Relaxed point defects in Cu2ZnSiTe2Se2 (C2)

Each is one defect in a periodic cell, named by the atoms that it adds and removes. Nearby atoms may have rearranged, and its site needn't be the most stable one. Unless it was free, the lattice is the bulk crystal's, which may come from another functional.

Lu in place of one Si atom (Cu12LuSe12Si5Te12Zn6, charge -1), relaxed in r2SCAN:
48
Lattice="-3.8809 8.6401 -5.1669 3.8809 8.6401 5.1669 5.02 0 -10.3143" pbc="T T T"
Se 2.072 10.206 -13.629
Cu 2.542 5.692 -11.706
Cu 2.554 11.545 -11.732
Te 0.648 7.154 -10.834
Zn 4.897 8.55 -10.316
Te 3.077 4.334 -9.634
Te 2.944 10.184 -9.618
Cu 1.116 8.602 -8.811
Se 5.599 7.141 -8.388
Se -0.765 10.055 -8.344
Se 5.631 12.934 -8.339
Lu 3.765 0.294 -7.737
Si 3.766 5.873 -7.735
Si 3.767 11.686 -7.734
Se 1.933 7.141 -7.082
Se 1.902 12.934 -7.129
Cu 6.415 8.602 -6.657
Cu 0.018 5.745 -6.6
Cu 0.035 11.504 -6.598
Te -1.856 7.292 -5.858
Te 4.454 4.333 -5.836
Te 4.588 10.183 -5.85
Zn 2.634 8.55 -5.153
Zn 2.395 2.828 -5.124
Zn 2.492 14.307 -5.116
Te 6.884 7.151 -4.637
Te 0.635 10.149 -4.532
Te 0.456 4.456 -4.447
Cu 4.99 5.691 -3.763
Cu -1.239 8.613 -3.785
Cu 4.982 11.544 -3.735
Se 3.161 7.158 -3.168
Se 3.092 12.923 -3.163
Si 1.256 0.166 -2.577
Si 1.256 5.954 -2.577
Si 1.257 11.637 -2.578
Se -0.648 7.158 -1.987
Se -0.578 12.923 -1.992
Se 5.459 10.205 -1.839
Cu 3.749 8.612 -1.368
Te 2.057 4.456 -0.707
Te 1.877 10.15 -0.621
Zn 0.118 2.829 -0.03
Zn 0.022 14.306 -0.039
Te 4.369 7.293 0.704
Cu 2.495 5.746 1.446
Cu 2.479 11.504 1.445
Se 3.277 10.055 3.19
